Relaxed point defects in Ca3FeAlSi3O12 (Ia-3)

Each is one defect in a periodic cell, named by the atoms that it adds and removes. Nearby atoms may have rearranged, and its site needn't be the most stable one. Unless it was free, the lattice is the bulk crystal's, which may come from another functional.

One interstitial O atom (Al8Ca24Fe8O97Si24), relaxed in r2SCAN+U with the lattice free:
161
Lattice="-0.0186 11.9966 -0.0319 11.9586 -0.0186 -0.0054 11.9454 12.0099 -12.0496" pbc="T T T"
Si 14.937 16.449 -12.06
Fe 11.959 17.982 -12.051
Fe 17.905 17.995 -12.053
Ca 20.887 22.593 -11.911
Si 20.908 19.358 -11.799
O 17.322 13.869 -11.563
O 18.501 16.125 -11.556
O 12.519 19.859 -11.573
O 23.326 22.14 -11.561
O 13.809 11.504 -11.471
O 19.762 12.539 -11.467
O 16.063 17.5 -11.471
O 22.022 18.297 -11.269
O 21.433 14.563 -10.882
O 14.407 15.426 -10.883
O 15.452 21.43 -10.915
O 20.348 20.541 -10.843
Ca 11.937 15.002 -10.591
Ca 17.892 21.012 -10.612
Si 17.914 14.992 -10.513
Si 11.934 20.998 -10.54
O 17.417 11.419 -10.199
O 11.426 12.605 -10.192
O 12.466 17.393 -10.191
O 18.43 18.574 -10.182
O 21.326 10.819 -9.56
O 15.351 13.184 -9.597
O 20.452 16.78 -9.557
O 14.508 19.18 -9.61
O 13.136 9.526 -9.482
O 19.086 14.452 -9.486
O 16.74 15.532 -9.492
O 10.747 20.477 -9.519
Ca 13.406 12 -9.066
Si 16.369 12.003 -9.069
Al 14.93 15.002 -9.063
Al 20.896 14.988 -9.055
Si 13.497 17.997 -9.067
Ca 16.452 18.005 -9.058
Al 14.92 20.995 -9.086
Al 8.959 9.008 -9.005
Si 10.397 12.024 -9.045
Ca 19.372 12.016 -9.044
Ca 10.486 17.938 -9.004
Si 19.455 17.975 -9.038
O 16.73 20.466 -8.662
O 19.105 9.525 -8.617
O 13.118 14.472 -8.637
O 10.759 15.529 -8.628
O 15.357 10.819 -8.533
O 9.373 13.201 -8.52
O 14.517 16.82 -8.528
O 8.528 19.175 -8.516
O 11.44 11.425 -7.927
O 17.402 12.594 -7.932
O 18.408 17.404 -7.908
O 12.459 18.587 -7.934
Si 17.922 8.997 -7.599
Si 11.943 15 -7.609
Ca 11.964 8.996 -7.546
Ca 17.911 15.008 -7.532
O 14.421 8.569 -7.23
O 9.501 9.441 -7.241
O 15.458 14.578 -7.243
O 8.409 15.439 -7.226
O 7.814 11.521 -6.667
O 13.795 12.517 -6.659
O 10.078 17.496 -6.651
O 16.061 18.509 -6.655
O 17.329 10.134 -6.568
O 11.355 13.872 -6.564
O 12.529 16.136 -6.572
O 6.549 7.884 -6.549
Ca 8.974 7.479 -6.056
Si 8.948 10.482 -6.093
Ca 14.931 10.534 -6.063
Fe 11.944 12.004 -6.059
Fe 17.897 12.014 -6.075
Ca 8.946 13.496 -6.052
Si 14.92 13.559 -6.065
Si 8.945 16.464 -6.051
Ca 14.931 16.529 -6.064
Fe 5.974 6.023 -6.013
Fe 11.965 6.007 -6.034
Si 14.947 7.556 -6.042
O 11.381 7.871 -5.579
O 12.573 10.138 -5.599
O 6.534 13.899 -5.557
O 17.322 16.141 -5.552
O 10.074 11.515 -5.492
O 16.045 12.514 -5.475
O 7.845 5.524 -5.427
O 13.824 6.509 -5.446
O 15.477 8.579 -4.863
O 8.387 9.442 -4.94
O 14.389 14.577 -4.881
O 9.484 15.449 -4.875
Ca 5.943 9.025 -4.575
Si 11.977 9.014 -4.551
Ca 11.935 15.005 -4.587
Si 5.952 15.027 -4.506
O 11.442 5.428 -4.186
O 5.474 6.606 -4.151
O 6.413 11.471 -4.225
O 12.439 12.577 -4.191
O 15.38 4.81 -3.553
O 10.789 9.594 -3.604
O 14.502 10.81 -3.578
O 8.498 13.251 -3.627
O 9.435 7.237 -3.512
O 13.127 8.469 -3.5
O 4.775 14.483 -3.487
O 7.144 3.569 -3.449
Al 8.944 9.121 -3.206
Ca 4.477 12.016 -3.054
Si 13.478 11.993 -3.056
Si 7.467 12.075 -3.112
Al 8.96 3.028 -3.039
Al 14.944 2.995 -3.027
Si 4.436 6.014 -3.018
Si 10.429 6.009 -3.019
Ca 13.433 5.985 -3.047
Ca 7.459 6.054 -3.004
Al 14.94 8.993 -3.046
Ca 10.451 12.011 -3.04
O 8.481 10.894 -2.682
O 13.134 3.523 -2.596
O 7.163 8.481 -2.633
O 4.8 9.542 -2.602
O 10.754 14.468 -2.632
O 9.387 4.838 -2.498
O 3.41 7.195 -2.498
O 2.54 13.195 -2.523
O 5.477 5.43 -1.881
O 11.531 6.47 -1.892
O 12.441 11.41 -1.917
O 6.447 12.615 -1.935
Si 11.956 2.985 -1.574
Si 5.996 9.008 -1.592
Ca 5.967 3.007 -1.496
Ca 11.957 9.034 -1.547
O 9.474 9.229 -1.459
O 8.433 2.558 -1.212
O 3.524 3.428 -1.198
O 2.439 9.428 -1.225
O 9.985 8.049 -0.84
O 1.864 5.48 -0.597
O 4.1 11.489 -0.638
O 10.067 12.492 -0.631
O 0.584 1.865 -0.529
O 11.364 4.097 -0.516
O 7.844 6.465 -0.532
O 5.418 7.867 -0.545
O 6.572 10.143 -0.541
Fe 5.954 11.999 -0.063
Ca 2.984 1.47 -0.02
Si 8.959 1.546 -0.024
Ca 8.955 4.453 -0.023
Ca 2.975 7.469 -0.039
Si 2.973 10.445 -0.043
Fe 11.938 11.979 -0.049
